Relaxed surfaces of Mo3Ga2N (P4132)

Miller indices refer to the conventional cell with roughly a = 6.8 Å. A slab's termination, or an adsorbate's site, needn't be the most stable one. Unless it was free, the lattice is the bulk crystal's, which may come from another functional.

A (221) slab (32 Ga, 48 Mo and 16 N atoms, net moment 0.6 μB), relaxed in r2SCAN with the first 44 atoms held:
96
Lattice="9.6319 0 0 4.8159 14.4478 0 0 0 23.661" pbc="T T F"
N 10.836 11.237 10.128
Mo 5.188 13.616 10.086
Mo 8.8 10.617 10.303
Mo 6.852 2.627 10.52
Ga 12.04 14.287 10.525
Ga 9.632 3.425 10.601
Ga 7.866 5.244 10.563
Mo 6.02 7.472 10.561
Mo 3.24 6.852 10.737
N 7.224 9.231 10.695
Mo 11.296 9.231 10.695
Mo 12.872 11.609 10.654
Ga 4.816 0.589 10.79
Mo 6.02 10.989 10.829
Ga 7.866 13.217 10.828
Mo 2.036 1.387 10.871
Ga 2.408 4.174 10.866
Mo 8.8 7.844 11.088
Mo 5.188 4.845 11.304
N 10.836 7.224 11.263
Ga 8.99 1.231 11.698
N 4.816 12.441 11.831
Mo 10.376 12.441 11.831
Ga 4.174 9.204 11.963
N 6.02 3.211 12.398
Mo 10.004 5.589 12.357
Mo 3.984 2.591 12.573
Ga 7.224 6.261 12.795
Mo 6.852 9.048 12.79
Ga 7.866 11.665 12.833
Mo 6.02 13.893 12.832
Mo 8.056 3.583 12.924
Ga 9.632 9.846 12.871
N 2.408 1.204 12.966
Mo 6.48 1.204 12.966
Mo 12.872 13.273 13.007
Mo 1.204 2.963 13.1
Ga 3.05 5.191 13.098
Ga 4.816 7.01 13.06
Mo 11.668 7.808 13.141
Ga 12.04 10.595 13.136
Mo 8.8 14.265 13.358
N 10.836 13.645 13.533
Mo 5.188 11.266 13.575
Ga 9.131 10.781 7.401
Mo 5.52 13.913 7.609
Ga 4.067 2.756 7.905
N 10.759 4.764 7.856
Ga 12.399 13.491 7.883
Ga 7.714 6.627 8.071
Ga 12.104 7.899 8.094
Ga 4.572 11.609 8.138
Mo 5.154 7.326 8.241
Mo 8.871 4.231 8.263
Mo 11.615 10.766 8.349
N 7.339 2.781 8.371
Ga 7.258 12.094 8.418
Mo 6.055 1.181 8.473
Mo 3.053 5.174 8.498
Ga 9.653 8.538 8.477
Mo 3.212 0.362 8.634
Mo 1.612 2.862 8.602
Mo 5.963 4.359 8.742
Mo 7.058 9.256 8.671
N 1.218 0.853 8.947
Mo 8.851 1.441 8.883
Mo 10.03 12.979 9.111
Ga 4.22 9.445 9.299
Mo 10.324 6.033 9.478
N 4.747 5.903 9.595
N 9.573 4.533 14.056
Mo 5.494 4.252 14.215
Ga 8.963 1.047 14.322
Mo 10.087 11.947 14.637
Mo 3.985 9.042 14.735
N 5.963 9.649 14.754
Mo 10.791 6.068 14.912
Mo 2.153 1.125 14.99
Mo 6.365 7.655 15.023
Mo 7.95 10.17 15.013
Mo 7.799 5.24 15.127
Ga 4.822 1.835 15.207
Ga 7.161 12.766 15.168
N 12.131 7.695 15.338
Mo 10.824 9.305 15.264
Mo 11.575 14.087 15.344
Mo 9.941 3.139 15.424
Mo 4.018 6.261 15.352
Ga 2.905 3.78 15.521
Ga 8.838 7.62 15.475
Ga 12.672 11.504 15.535
Ga 4.723 13.385 15.473
Ga 7.274 2.536 15.615
N 5.894 5.695 15.7
N 9.579 10.556 16.038
Ga 9.049 14.077 16.257

A (221) slab (32 Ga, 48 Mo and 16 N atoms, net moment 0.3 μB), relaxed in r2SCAN with the first 49 atoms held:
96
Lattice="9.6319 0 0 4.8159 14.4478 0 0 0 23.661" pbc="T T F"
Ga 9.131 10.781 6.151
Mo 5.52 13.913 6.359
N 10.759 4.764 6.606
Ga 12.399 13.491 6.633
Ga 4.067 2.756 6.655
Ga 7.714 6.627 6.821
Ga 12.104 7.899 6.844
Ga 4.572 11.609 6.888
Mo 8.871 4.231 7.013
Mo 5.154 7.326 6.991
N 7.339 2.781 7.121
Mo 11.615 10.766 7.099
Mo 6.055 1.181 7.223
Mo 3.053 5.174 7.248
Ga 9.653 8.538 7.227
Ga 7.258 12.094 7.168
Mo 3.212 0.362 7.384
Mo 1.612 2.862 7.352
Mo 7.058 9.256 7.421
Mo 5.963 4.359 7.492
Mo 8.851 1.441 7.633
N 1.218 0.853 7.697
Mo 10.03 12.979 7.861
Ga 4.22 9.445 8.049
Mo 10.324 6.033 8.228
N 4.747 5.903 8.345
Mo 5.188 13.616 8.836
N 10.836 11.237 8.878
Mo 8.8 10.617 9.053
Mo 6.852 2.627 9.27
Ga 7.866 5.244 9.313
Mo 6.02 7.472 9.311
Ga 12.04 14.287 9.275
Ga 9.632 3.425 9.351
N 7.224 9.231 9.445
Mo 11.296 9.231 9.445
Mo 12.872 11.609 9.404
Ga 4.816 0.589 9.54
Mo 3.24 6.852 9.487
Mo 2.036 1.387 9.621
Ga 2.408 4.174 9.616
Mo 6.02 10.989 9.579
Ga 7.866 13.217 9.578
Mo 8.8 7.844 9.838
N 10.836 7.224 10.013
Mo 5.188 4.845 10.054
Ga 8.99 1.231 10.448
N 4.816 12.441 10.581
Mo 10.376 12.441 10.581
Ga 4.085 9.252 10.658
Mo 10.164 5.575 11.035
N 5.938 3.187 11.131
Mo 3.93 2.559 11.442
Mo 6.571 9.066 11.585
Ga 7.996 11.635 11.599
Mo 6.001 13.94 11.556
N 2.365 1.217 11.741
Mo 6.492 1.235 11.702
Mo 7.97 3.725 11.724
Ga 7.52 6.495 11.663
Ga 4.802 6.952 11.68
Mo 12.902 13.263 11.696
Mo 1.095 2.98 11.852
Ga 3.042 5.034 11.929
Mo 11.728 7.659 11.934
Ga 9.373 9.249 11.909
Ga 11.826 10.545 11.875
Mo 8.845 14.318 12.036
N 10.879 13.719 12.209
Mo 5.402 11.349 12.425
N 9.568 4.633 12.799
Mo 5.46 4.329 12.935
Ga 8.955 1.062 13.079
Mo 3.984 9.035 13.416
Mo 10.083 12.014 13.394
N 5.93 9.671 13.587
Mo 2.209 1.22 13.745
Mo 10.739 6.119 13.731
Mo 6.348 7.661 13.794
Mo 7.913 10.215 13.835
Mo 7.785 5.261 13.946
Ga 7.179 12.878 13.857
Ga 4.828 1.89 13.991
Mo 10.778 9.275 14.05
Mo 4.013 6.309 14.081
N 12.132 7.73 14.113
Mo 11.559 14.075 14.064
Mo 9.907 3.188 14.163
Ga 12.688 11.48 14.183
Ga 4.683 13.4 14.233
Ga 7.257 2.579 14.356
Ga 2.861 3.84 14.364
N 5.869 5.703 14.47
Ga 8.791 7.621 14.527
N 9.59 10.619 14.773
Ga 9.056 14.122 15.004

A (221) slab with C added as an adsorbate (1 C, 32 Ga, 48 Mo and 16 N atoms), relaxed in r2SCAN with the first 49 atoms held:
97
Lattice="9.6319 0 0 4.8159 14.4478 0 0 0 23.661" pbc="T T F"
Ga 9.049 14.077 6.154
N 9.579 10.556 6.373
N 5.894 5.695 6.711
Ga 7.274 2.536 6.796
Ga 2.905 3.78 6.89
Ga 8.838 7.62 6.936
Ga 12.672 11.504 6.876
Ga 4.723 13.385 6.938
Mo 9.941 3.139 6.987
Mo 4.018 6.261 7.059
N 12.131 7.695 7.073
Mo 10.824 9.305 7.147
Mo 11.575 14.087 7.067
Ga 4.822 1.835 7.204
Ga 7.161 12.766 7.243
Mo 7.799 5.24 7.284
Mo 2.153 1.125 7.421
Mo 6.365 7.655 7.388
Mo 7.95 10.17 7.398
Mo 10.791 6.068 7.499
Mo 3.985 9.042 7.676
N 5.963 9.649 7.657
Mo 10.087 11.947 7.774
Ga 8.963 1.047 8.089
Mo 5.494 4.252 8.196
N 9.573 4.533 8.355
Mo 5.188 11.266 8.836
N 10.836 13.645 8.878
Mo 8.8 14.265 9.053
Mo 1.204 2.963 9.311
Ga 3.05 5.191 9.313
Mo 11.668 7.808 9.27
Ga 12.04 10.595 9.275
N 2.408 1.204 9.445
Mo 6.48 1.204 9.445
Ga 4.816 7.01 9.351
Mo 12.872 13.273 9.404
Mo 8.056 3.583 9.487
Ga 9.632 9.846 9.54
Ga 7.224 6.261 9.616
Mo 6.852 9.048 9.621
Ga 7.866 11.665 9.578
Mo 6.02 13.893 9.579
Mo 3.984 2.591 9.838
N 6.02 3.211 10.013
Mo 10.004 5.589 10.054
Ga 4.174 9.204 10.448
N 4.816 12.441 10.581
Mo 10.376 12.441 10.581
Ga 8.938 1.2 10.7
Mo 5.374 4.873 11.038
N 10.807 7.273 11.163
Mo 8.837 7.9 11.366
Mo 6.033 10.932 11.536
Mo 1.814 1.315 11.608
Mo 11.264 9.348 11.62
Ga 4.713 0.805 11.698
Ga 9.651 3.497 11.7
Ga 2.746 3.953 11.699
Mo 3.178 6.752 11.664
N 7.239 9.214 11.724
Mo 12.907 11.604 11.688
Ga 7.785 13.152 11.718
Mo 5.903 7.528 11.793
Mo 6.843 2.693 11.918
Ga 7.894 5.465 11.964
Ga 11.97 14.279 11.96
Mo 8.861 10.59 12.136
N 10.873 11.321 12.288
Mo 5.05 13.474 12.457
N 4.775 5.893 12.751
Mo 10.399 5.939 12.879
Ga 4.337 9.719 13.352
Mo 8.947 1.558 13.451
Mo 9.801 12.938 13.504
Mo 6.009 4.446 13.685
Mo 7.143 9.054 13.726
Mo 3.25 0.63 13.843
N 1.307 1.181 13.81
Mo 1.609 3.143 13.88
Mo 6.04 1.339 13.956
N 7.38 2.829 14.036
Mo 3.105 5.406 14.041
Ga 9.677 8.44 13.957
Mo 5.1 7.344 14.141
Mo 11.457 10.792 14.103
Mo 8.893 4.293 14.19
Ga 12.124 8.054 14.23
Ga 6.61 11.426 14.31
C 7.973 13.204 14.448
Ga 12.407 13.723 14.488
Ga 4.092 2.987 14.625
Ga 7.607 6.544 14.64
Mo 5.757 13.752 14.621
N 10.785 4.951 14.676
Ga 8.985 10.701 14.981
Ga 4.081 11.724 15.053

A (221) slab with C added as an adsorbate (1 C, 32 Ga, 48 Mo and 16 N atoms), relaxed in r2SCAN with the first 49 atoms held:
97
Lattice="9.6319 0 0 4.8159 14.4478 0 0 0 23.661" pbc="T T F"
Ga 9.049 14.077 6.154
N 9.579 10.556 6.373
N 5.894 5.695 6.711
Ga 7.274 2.536 6.796
Ga 2.905 3.78 6.89
Ga 8.838 7.62 6.936
Ga 12.672 11.504 6.876
Ga 4.723 13.385 6.938
Mo 9.941 3.139 6.987
Mo 4.018 6.261 7.059
N 12.131 7.695 7.073
Mo 10.824 9.305 7.147
Mo 11.575 14.087 7.067
Ga 4.822 1.835 7.204
Ga 7.161 12.766 7.243
Mo 7.799 5.24 7.284
Mo 2.153 1.125 7.421
Mo 6.365 7.655 7.388
Mo 7.95 10.17 7.398
Mo 10.791 6.068 7.499
Mo 3.985 9.042 7.676
N 5.963 9.649 7.657
Mo 10.087 11.947 7.774
Ga 8.963 1.047 8.089
Mo 5.494 4.252 8.196
N 9.573 4.533 8.355
Mo 5.188 11.266 8.836
N 10.836 13.645 8.878
Mo 8.8 14.265 9.053
Mo 1.204 2.963 9.311
Ga 3.05 5.191 9.313
Mo 11.668 7.808 9.27
Ga 12.04 10.595 9.275
N 2.408 1.204 9.445
Mo 6.48 1.204 9.445
Ga 4.816 7.01 9.351
Mo 12.872 13.273 9.404
Mo 8.056 3.583 9.487
Ga 9.632 9.846 9.54
Ga 7.224 6.261 9.616
Mo 6.852 9.048 9.621
Ga 7.866 11.665 9.578
Mo 6.02 13.893 9.579
Mo 3.984 2.591 9.838
N 6.02 3.211 10.013
Mo 10.004 5.589 10.054
Ga 4.174 9.204 10.448
N 4.816 12.441 10.581
Mo 10.376 12.441 10.581
Ga 8.927 1.252 10.678
Mo 5.345 4.882 11.033
N 10.778 7.271 11.129
Mo 8.799 7.887 11.392
Mo 6.002 10.902 11.532
Ga 4.802 0.639 11.615
Mo 1.898 1.353 11.562
Ga 9.812 3.525 11.703
Mo 3.13 6.757 11.657
N 7.21 9.201 11.735
Mo 11.28 9.323 11.654
Mo 12.909 11.602 11.699
Ga 7.809 13.127 11.674
Mo 5.867 7.521 11.81
Mo 6.852 2.726 11.932
Ga 7.868 5.404 11.927
Ga 12.029 14.244 12.008
Mo 8.851 10.565 12.145
N 10.848 11.309 12.281
Mo 5.103 13.632 12.3
Ga 3.728 3.147 12.37
N 4.717 5.895 12.733
Mo 10.35 6.011 12.885
Ga 4.289 9.627 13.332
N 1.112 0.805 13.489
Mo 8.814 1.527 13.455
Mo 9.751 12.94 13.554
Mo 5.882 4.417 13.742
Mo 7.135 9.043 13.744
Mo 3.281 0.67 13.764
Mo 5.943 1.326 13.948
Mo 1.573 2.868 13.926
Mo 3.024 5.232 13.938
N 7.282 2.843 14.048
Ga 9.69 8.461 13.965
Mo 8.854 4.206 14.097
Mo 5.096 7.298 14.145
Mo 11.453 10.888 14.095
Ga 6.79 11.528 14.066
Ga 12.119 7.96 14.234
Ga 4.217 11.95 14.423
N 10.735 4.782 14.546
Ga 7.629 6.503 14.506
C 8.001 13.244 14.612
Ga 12.121 13.701 14.692
Mo 6.055 13.795 14.821
Ga 4.04 2.916 14.986
Ga 9.002 10.653 15.044

A (221) slab with C added as an adsorbate (1 C, 32 Ga, 48 Mo and 16 N atoms, net moment 0.3 μB), relaxed in r2SCAN with the first 49 atoms held:
97
Lattice="9.6319 0 0 4.8159 14.4478 0 0 0 23.661" pbc="T T F"
Ga 9.049 14.077 6.154
N 9.579 10.556 6.373
N 5.894 5.695 6.711
Ga 7.274 2.536 6.796
Ga 2.905 3.78 6.89
Ga 8.838 7.62 6.936
Ga 12.672 11.504 6.876
Ga 4.723 13.385 6.938
Mo 9.941 3.139 6.987
Mo 4.018 6.261 7.059
N 12.131 7.695 7.073
Mo 10.824 9.305 7.147
Mo 11.575 14.087 7.067
Ga 4.822 1.835 7.204
Ga 7.161 12.766 7.243
Mo 7.799 5.24 7.284
Mo 2.153 1.125 7.421
Mo 6.365 7.655 7.388
Mo 7.95 10.17 7.398
Mo 10.791 6.068 7.499
Mo 3.985 9.042 7.676
N 5.963 9.649 7.657
Mo 10.087 11.947 7.774
Ga 8.963 1.047 8.089
Mo 5.494 4.252 8.196
N 9.573 4.533 8.355
Mo 5.188 11.266 8.836
N 10.836 13.645 8.878
Mo 8.8 14.265 9.053
Mo 1.204 2.963 9.311
Ga 3.05 5.191 9.313
Mo 11.668 7.808 9.27
Ga 12.04 10.595 9.275
N 2.408 1.204 9.445
Mo 6.48 1.204 9.445
Ga 4.816 7.01 9.351
Mo 12.872 13.273 9.404
Mo 8.056 3.583 9.487
Ga 9.632 9.846 9.54
Ga 7.224 6.261 9.616
Mo 6.852 9.048 9.621
Ga 7.866 11.665 9.578
Mo 6.02 13.893 9.579
Mo 3.984 2.591 9.838
N 6.02 3.211 10.013
Mo 10.004 5.589 10.054
Ga 4.174 9.204 10.448
N 4.816 12.441 10.581
Mo 10.376 12.441 10.581
Ga 8.914 1.187 10.68
Mo 5.335 4.872 11.038
N 10.78 7.23 11.129
Mo 8.792 7.901 11.425
Mo 1.792 1.383 11.558
Mo 11.298 9.207 11.649
Mo 5.976 10.895 11.57
Ga 7.918 13.205 11.65
Ga 9.623 3.493 11.687
Ga 2.715 3.944 11.669
Mo 3.162 6.702 11.702
Mo 12.882 11.607 11.679
Ga 4.622 1.053 11.843
Mo 5.9 7.525 11.845
N 7.2 9.219 11.758
Mo 6.918 2.789 11.923
Ga 7.851 5.439 11.941
Ga 11.936 14.305 11.954
Mo 8.834 10.571 12.13
N 10.862 11.155 12.2
Mo 5.272 13.533 12.413
N 4.762 5.845 12.79
Mo 10.3 6.018 12.905
Ga 4.132 9.399 13.084
Mo 10.092 12.876 13.34
Mo 8.81 1.479 13.445
N 1.144 0.863 13.578
Mo 5.932 4.349 13.704
Mo 1.547 2.874 13.813
Mo 7.096 9.169 13.776
Mo 3.152 0.252 13.914
Mo 5.961 1.24 14.037
Mo 3.01 5.217 13.96
Ga 9.661 8.482 13.98
Ga 7.115 11.937 13.99
N 7.33 2.784 14.093
Mo 8.845 4.194 14.123
Mo 11.473 10.783 14.061
Mo 5.091 7.287 14.166
Ga 4.452 11.511 14.29
Ga 12.076 7.873 14.361
Ga 3.983 2.826 14.509
N 10.714 4.78 14.542
Ga 7.658 6.567 14.455
Ga 12.458 13.503 14.562
Mo 5.446 13.797 14.816
C 9.667 14.255 14.803
Ga 9.054 10.684 15.076

A (221) slab with O added as an adsorbate (32 Ga, 48 Mo, 16 N and 1 O atoms), relaxed in r2SCAN with the first 49 atoms held:
97
Lattice="9.6319 0 0 4.8159 14.4478 0 0 0 23.661" pbc="T T F"
Ga 9.049 14.077 6.154
N 9.579 10.556 6.373
N 5.894 5.695 6.711
Ga 7.274 2.536 6.796
Ga 2.905 3.78 6.89
Ga 8.838 7.62 6.936
Ga 12.672 11.504 6.876
Ga 4.723 13.385 6.938
Mo 9.941 3.139 6.987
Mo 4.018 6.261 7.059
N 12.131 7.695 7.073
Mo 10.824 9.305 7.147
Mo 11.575 14.087 7.067
Ga 4.822 1.835 7.204
Ga 7.161 12.766 7.243
Mo 7.799 5.24 7.284
Mo 2.153 1.125 7.421
Mo 6.365 7.655 7.388
Mo 7.95 10.17 7.398
Mo 10.791 6.068 7.499
Mo 3.985 9.042 7.676
N 5.963 9.649 7.657
Mo 10.087 11.947 7.774
Ga 8.963 1.047 8.089
Mo 5.494 4.252 8.196
N 9.573 4.533 8.355
Mo 5.188 11.266 8.836
N 10.836 13.645 8.878
Mo 8.8 14.265 9.053
Mo 1.204 2.963 9.311
Ga 3.05 5.191 9.313
Mo 11.668 7.808 9.27
Ga 12.04 10.595 9.275
N 2.408 1.204 9.445
Mo 6.48 1.204 9.445
Ga 4.816 7.01 9.351
Mo 12.872 13.273 9.404
Mo 8.056 3.583 9.487
Ga 9.632 9.846 9.54
Ga 7.224 6.261 9.616
Mo 6.852 9.048 9.621
Ga 7.866 11.665 9.578
Mo 6.02 13.893 9.579
Mo 3.984 2.591 9.838
N 6.02 3.211 10.013
Mo 10.004 5.589 10.054
Ga 4.174 9.204 10.448
N 4.816 12.441 10.581
Mo 10.376 12.441 10.581
Ga 8.93 1.187 10.67
Mo 5.351 4.874 11.037
N 10.788 7.247 11.147
Mo 8.819 7.902 11.418
Mo 6.021 10.925 11.536
Mo 1.789 1.352 11.564
Mo 11.286 9.269 11.627
Ga 9.617 3.486 11.679
Ga 2.708 3.942 11.669
Mo 3.156 6.71 11.686
N 7.222 9.218 11.74
Ga 7.904 13.182 11.682
Ga 4.622 1.025 11.824
Mo 5.89 7.531 11.824
Mo 12.911 11.673 11.757
Mo 6.902 2.769 11.929
Ga 7.85 5.443 11.95
Ga 11.911 14.345 11.89
Mo 8.858 10.575 12.123
N 10.882 11.224 12.22
Mo 5.289 13.465 12.519
N 4.761 5.848 12.773
Mo 10.31 5.95 12.894
Ga 4.342 9.681 13.31
Mo 10.084 12.922 13.332
Mo 8.84 1.48 13.422
N 1.178 0.923 13.609
Mo 5.926 4.346 13.712
Mo 7.118 9.105 13.74
Mo 1.56 2.928 13.818
Mo 3.112 0.279 13.869
Mo 5.973 1.193 14.04
Mo 3.02 5.254 13.964
Ga 9.664 8.461 13.99
N 7.292 2.731 14.07
Mo 8.824 4.172 14.132
Mo 5.09 7.305 14.137
Mo 11.514 10.737 14.077
Ga 6.916 11.788 14.062
Ga 12.115 7.961 14.22
Ga 12.557 13.519 14.298
Ga 3.99 2.833 14.539
Ga 7.63 6.517 14.513
N 10.702 4.786 14.573
Mo 5.498 13.764 14.848
O 9.599 14.21 14.842
Ga 9.048 10.73 14.985
Ga 4.169 11.539 15.148

A (221) slab with O added as an adsorbate (32 Ga, 48 Mo, 16 N and 1 O atoms), relaxed in r2SCAN with the first 49 atoms held:
97
Lattice="9.6319 0 0 4.8159 14.4478 0 0 0 23.661" pbc="T T F"
Ga 9.049 14.077 6.154
N 9.579 10.556 6.373
N 5.894 5.695 6.711
Ga 7.274 2.536 6.796
Ga 2.905 3.78 6.89
Ga 8.838 7.62 6.936
Ga 12.672 11.504 6.876
Ga 4.723 13.385 6.938
Mo 9.941 3.139 6.987
Mo 4.018 6.261 7.059
N 12.131 7.695 7.073
Mo 10.824 9.305 7.147
Mo 11.575 14.087 7.067
Ga 4.822 1.835 7.204
Ga 7.161 12.766 7.243
Mo 7.799 5.24 7.284
Mo 2.153 1.125 7.421
Mo 6.365 7.655 7.388
Mo 7.95 10.17 7.398
Mo 10.791 6.068 7.499
Mo 3.985 9.042 7.676
N 5.963 9.649 7.657
Mo 10.087 11.947 7.774
Ga 8.963 1.047 8.089
Mo 5.494 4.252 8.196
N 9.573 4.533 8.355
Mo 5.188 11.266 8.836
N 10.836 13.645 8.878
Mo 8.8 14.265 9.053
Mo 1.204 2.963 9.311
Ga 3.05 5.191 9.313
Mo 11.668 7.808 9.27
Ga 12.04 10.595 9.275
N 2.408 1.204 9.445
Mo 6.48 1.204 9.445
Ga 4.816 7.01 9.351
Mo 12.872 13.273 9.404
Mo 8.056 3.583 9.487
Ga 9.632 9.846 9.54
Ga 7.224 6.261 9.616
Mo 6.852 9.048 9.621
Ga 7.866 11.665 9.578
Mo 6.02 13.893 9.579
Mo 3.984 2.591 9.838
N 6.02 3.211 10.013
Mo 10.004 5.589 10.054
Ga 4.174 9.204 10.448
N 4.816 12.441 10.581
Mo 10.376 12.441 10.581
Ga 8.945 1.22 10.672
Mo 5.358 4.873 11.032
N 10.755 7.255 11.12
Mo 8.77 7.91 11.439
Mo 5.969 10.91 11.548
Mo 1.913 1.359 11.617
Mo 11.278 9.244 11.649
Ga 9.63 3.49 11.694
Ga 2.73 3.939 11.674
Mo 3.138 6.693 11.683
N 7.178 9.221 11.743
Mo 12.866 11.615 11.713
Ga 7.885 13.225 11.652
Ga 4.668 0.963 11.779
Mo 5.871 7.515 11.832
Mo 6.858 2.725 11.925
Ga 7.85 5.424 11.924
Ga 11.978 14.293 11.931
Mo 8.83 10.582 12.082
N 10.849 11.204 12.219
Mo 5.108 13.606 12.305
N 4.747 5.833 12.773
Mo 10.288 6.067 12.908
Ga 4.214 9.507 13.198
Mo 9.998 13.057 13.347
N 1.155 0.768 13.508
Mo 8.832 1.442 13.483
Mo 5.934 4.368 13.718
Mo 7.086 9.161 13.746
Mo 1.58 2.813 13.779
Mo 3.014 5.196 13.949
Ga 6.993 11.912 13.876
Mo 6.003 1.202 14.005
Ga 9.657 8.571 14.012
Mo 11.49 10.845 14.046
Mo 3.289 0.285 14.058
N 7.305 2.769 14.06
Mo 8.835 4.185 14.082
Mo 5.091 7.281 14.15
Ga 12.086 7.926 14.282
Ga 7.675 6.584 14.408
Ga 4.347 11.686 14.379
N 10.713 4.745 14.475
Ga 4.031 2.811 14.591
Ga 12.396 13.604 14.588
Ga 9.008 10.871 14.945
Mo 5.603 13.856 14.92
O 7.174 14.44 15.777

A (221) slab with O added as an adsorbate (32 Ga, 48 Mo, 16 N and 1 O atoms), relaxed in r2SCAN with the first 49 atoms held:
97
Lattice="9.6319 0 0 4.8159 14.4478 0 0 0 23.661" pbc="T T F"
Ga 9.049 14.077 6.154
N 9.579 10.556 6.373
N 5.894 5.695 6.711
Ga 7.274 2.536 6.796
Ga 2.905 3.78 6.89
Ga 8.838 7.62 6.936
Ga 12.672 11.504 6.876
Ga 4.723 13.385 6.938
Mo 9.941 3.139 6.987
Mo 4.018 6.261 7.059
N 12.131 7.695 7.073
Mo 10.824 9.305 7.147
Mo 11.575 14.087 7.067
Ga 4.822 1.835 7.204
Ga 7.161 12.766 7.243
Mo 7.799 5.24 7.284
Mo 2.153 1.125 7.421
Mo 6.365 7.655 7.388
Mo 7.95 10.17 7.398
Mo 10.791 6.068 7.499
Mo 3.985 9.042 7.676
N 5.963 9.649 7.657
Mo 10.087 11.947 7.774
Ga 8.963 1.047 8.089
Mo 5.494 4.252 8.196
N 9.573 4.533 8.355
Mo 5.188 11.266 8.836
N 10.836 13.645 8.878
Mo 8.8 14.265 9.053
Mo 1.204 2.963 9.311
Ga 3.05 5.191 9.313
Mo 11.668 7.808 9.27
Ga 12.04 10.595 9.275
N 2.408 1.204 9.445
Mo 6.48 1.204 9.445
Ga 4.816 7.01 9.351
Mo 12.872 13.273 9.404
Mo 8.056 3.583 9.487
Ga 9.632 9.846 9.54
Ga 7.224 6.261 9.616
Mo 6.852 9.048 9.621
Ga 7.866 11.665 9.578
Mo 6.02 13.893 9.579
Mo 3.984 2.591 9.838
N 6.02 3.211 10.013
Mo 10.004 5.589 10.054
Ga 4.174 9.204 10.448
N 4.816 12.441 10.581
Mo 10.376 12.441 10.581
Ga 8.944 1.224 10.676
Mo 5.377 4.865 11.025
N 10.74 7.247 11.119
Mo 8.751 7.884 11.471
Mo 1.902 1.358 11.57
Mo 6.014 10.955 11.56
Ga 7.868 13.171 11.599
Ga 4.694 0.851 11.713
Ga 9.626 3.493 11.702
Ga 2.717 3.973 11.692
Mo 3.155 6.705 11.677
Mo 11.272 9.217 11.672
Mo 12.874 11.605 11.693
Mo 5.878 7.518 11.82
N 7.18 9.228 11.761
Mo 6.775 2.64 11.922
Ga 7.836 5.381 11.944
Ga 12.033 14.255 11.92
Mo 8.831 10.571 12.081
N 10.849 11.205 12.232
Mo 5.187 13.587 12.368
N 4.774 5.87 12.734
Mo 10.296 6.043 12.911
Ga 4.251 9.388 13.131
Mo 10.014 13 13.265
N 1.152 0.861 13.541
Mo 8.822 1.508 13.461
Mo 3.153 0.265 13.783
Mo 1.571 2.875 13.81
Mo 5.982 4.486 13.848
Mo 7.072 9.204 13.755
Mo 6.062 1.157 13.95
N 7.28 2.838 14.038
Ga 9.662 8.555 14.009
Mo 11.611 10.741 14.02
Ga 7.206 12.024 14.01
Mo 8.88 4.213 14.132
Mo 3.094 5.152 14.091
Mo 5.155 7.195 14.238
Ga 12.084 7.907 14.229
Ga 4.527 11.568 14.238
Ga 4.031 2.644 14.426
Ga 7.803 6.676 14.358
N 10.81 4.788 14.529
Ga 12.379 13.471 14.532
Mo 5.455 13.852 14.81
Ga 9.143 10.811 14.99
O 4.743 5.421 15.229

A (221) slab (32 Ga, 48 Mo and 16 N atoms, net moment 0.2 μB), relaxed in r2SCAN with the first 49 atoms held:
96
Lattice="9.6319 0 0 4.8159 14.4478 0 0 0 23.661" pbc="T T F"
Ga 9.049 14.077 6.154
N 9.579 10.556 6.373
N 5.894 5.695 6.711
Ga 7.274 2.536 6.796
Ga 2.905 3.78 6.89
Ga 8.838 7.62 6.936
Ga 12.672 11.504 6.876
Ga 4.723 13.385 6.938
Mo 9.941 3.139 6.987
Mo 4.018 6.261 7.059
N 12.131 7.695 7.073
Mo 10.824 9.305 7.147
Mo 11.575 14.087 7.067
Ga 4.822 1.835 7.204
Ga 7.161 12.766 7.243
Mo 7.799 5.24 7.284
Mo 2.153 1.125 7.421
Mo 6.365 7.655 7.388
Mo 7.95 10.17 7.398
Mo 10.791 6.068 7.499
Mo 3.985 9.042 7.676
N 5.963 9.649 7.657
Mo 10.087 11.947 7.774
Ga 8.963 1.047 8.089
Mo 5.494 4.252 8.196
N 9.573 4.533 8.355
Mo 5.188 11.266 8.836
N 10.836 13.645 8.878
Mo 8.8 14.265 9.053
Mo 1.204 2.963 9.311
Ga 3.05 5.191 9.313
Mo 11.668 7.808 9.27
Ga 12.04 10.595 9.275
N 2.408 1.204 9.445
Mo 6.48 1.204 9.445
Ga 4.816 7.01 9.351
Mo 12.872 13.273 9.404
Mo 8.056 3.583 9.487
Ga 9.632 9.846 9.54
Ga 7.224 6.261 9.616
Mo 6.852 9.048 9.621
Ga 7.866 11.665 9.578
Mo 6.02 13.893 9.579
Mo 3.984 2.591 9.838
N 6.02 3.211 10.013
Mo 10.004 5.589 10.054
Ga 4.174 9.204 10.448
N 4.816 12.441 10.581
Mo 10.376 12.441 10.581
Ga 8.943 1.209 10.672
Mo 5.345 4.868 11.046
N 10.765 7.246 11.132
Mo 8.781 7.895 11.442
Mo 1.87 1.362 11.57
Mo 11.278 9.235 11.645
Mo 6.004 10.931 11.572
Ga 7.881 13.188 11.615
Ga 4.689 0.916 11.745
Ga 9.614 3.485 11.697
Ga 2.711 3.943 11.669
Mo 3.149 6.701 11.698
Mo 12.868 11.62 11.69
Mo 5.883 7.519 11.844
N 7.187 9.222 11.757
Mo 6.839 2.713 11.93
Ga 7.841 5.421 11.938
Ga 12.021 14.277 11.941
Mo 8.827 10.574 12.131
N 10.843 11.203 12.224
Mo 5.203 13.561 12.381
N 4.754 5.838 12.795
Mo 10.298 6.001 12.911
Ga 4.16 9.439 13.116
Mo 10.025 13.001 13.269
N 1.196 0.839 13.539
Mo 8.851 1.474 13.463
Mo 5.934 4.349 13.725
Mo 3.192 0.329 13.818
Mo 1.578 2.868 13.813
Mo 7.085 9.194 13.769
Mo 6.028 1.193 13.978
Mo 3.031 5.187 13.966
Ga 9.653 8.513 13.993
Mo 11.511 10.796 14.042
Ga 7.172 12.039 13.997
N 7.321 2.764 14.064
Mo 8.841 4.208 14.129
Mo 5.094 7.293 14.16
Ga 12.074 7.887 14.324
Ga 4.439 11.59 14.28
Ga 7.661 6.587 14.442
N 10.719 4.762 14.548
Ga 4.024 2.74 14.58
Ga 12.336 13.513 14.592
Mo 5.428 13.851 14.812
Ga 9.082 10.776 15.024
